Relaxed surfaces of GaNiSi (F-43m)

Miller indices refer to the conventional cell with roughly a = 5.5 Å. A slab's termination, or an adsorbate's site, needn't be the most stable one. Unless it was free, the lattice is the bulk crystal's, which may come from another functional.

A (111) slab (3 Ga, 3 Ni and 3 Si atoms), relaxed in RPBE with the first 5 atoms held:
9
Lattice="3.9623 0 0 -1.9812 3.4315 0 0 0 22.0681" pbc="T T F"
Ga 0 2.288 5.722
Ni 1.981 1.144 6.569
Si 0 0 7.307
Ga 1.981 1.144 8.975
Ni 0 0 9.784
Si 0 2.288 10.623
Ga 0 0 12.239
Ni 0 2.288 13.077
Si 1.981 1.144 13.701

A (111) slab with H added as an adsorbate (9 Ga, 1 H, 9 Ni and 9 Si atoms), relaxed in RPBE with the first 15 atoms held:
28
Lattice="0 6.863 0 -5.9435 3.4315 0 0 0 22.0681" pbc="T T F"
Ga -3.962 2.288 5.722
Ga 0 2.288 5.722
Ga -1.981 5.719 5.722
Ni -1.981 1.144 6.569
Ni -3.962 4.575 6.569
Ni 0 4.575 6.569
Si 0 0 7.307
Si -1.981 3.431 7.307
Si -3.962 6.863 7.307
Ga -1.981 1.144 8.975
Ga -3.962 4.575 8.975
Ga 0 4.575 8.975
Ni 0 0 9.784
Ni -1.981 3.431 9.784
Ni -3.962 6.863 9.784
Si -3.962 2.288 10.486
Si 0 2.288 10.486
Si -1.981 5.719 10.486
Ga -5.904 3.454 12.222
Ga -2.021 3.454 12.222
Ga -3.962 6.817 12.222
Ni -0.032 2.306 12.943
Ni -1.949 5.738 12.943
Ni -3.962 9.114 12.943
Si -1.981 1.144 13.549
Si 0 4.575 13.549
Si -3.962 4.575 13.645
H -3.962 4.575 15.152

A (111) slab with H added as an adsorbate (9 Ga, 1 H, 9 Ni and 9 Si atoms), relaxed in RPBE with the first 15 atoms held:
28
Lattice="0 6.863 0 -5.9435 3.4315 0 0 0 22.0681" pbc="T T F"
Si -1.981 1.144 5.889
Si -3.962 4.575 5.889
Si 0 4.575 5.889
Ni -3.962 2.288 6.508
Ni 0 2.288 6.508
Ni -1.981 5.719 6.508
Ga 0 0 7.338
Ga -1.981 3.431 7.338
Ga -3.962 6.863 7.338
Si -3.962 2.288 8.975
Si 0 2.288 8.975
Si -1.981 5.719 8.975
Ni 0 0 9.784
Ni -1.981 3.431 9.784
Ni -3.962 6.863 9.784
Ga 0 4.578 10.531
Ga -1.984 8.005 10.531
Ga -3.955 4.571 10.616
Si -5.913 3.414 12.21
Si -1.982 3.432 12.227
Si -3.932 6.846 12.21
Ni -1.93 1.136 12.958
Ni -5.911 7.966 12.958
Ni -3.933 4.558 13.127
Ga -1.917 5.729 13.744
Ga -3.939 9.09 13.744
Ga -0.011 2.294 13.849
H -4.482 4.875 14.598

A (111) slab with H added as an adsorbate (9 Ga, 1 H, 9 Ni and 9 Si atoms), relaxed in RPBE with the first 15 atoms held:
28
Lattice="0 6.863 0 -5.9435 3.4315 0 0 0 22.0681" pbc="T T F"
Ga -3.962 2.288 5.722
Ga 0 2.288 5.722
Ga -1.981 5.719 5.722
Ni -1.981 1.144 6.569
Ni -3.962 4.575 6.569
Ni 0 4.575 6.569
Si 0 0 7.307
Si -1.981 3.431 7.307
Si -3.962 6.863 7.307
Ga -1.981 1.144 8.975
Ga -3.962 4.575 8.975
Ga 0 4.575 8.975
Ni 0 0 9.784
Ni -1.981 3.431 9.784
Ni -3.962 6.863 9.784
Si 0 2.296 10.431
Si -3.956 2.287 10.548
Si -1.987 5.719 10.548
Ga 0 0.133 12.23
Ga -1.888 3.35 12.224
Ga -4.056 6.781 12.224
Ni -1.976 5.687 12.993
Ni -3.967 9.119 12.993
Ni 0 2.254 13.489
Si -3.902 4.517 13.672
Si 0 4.605 13.652
Si -2.042 7.948 13.672
H 0 3.378 14.742
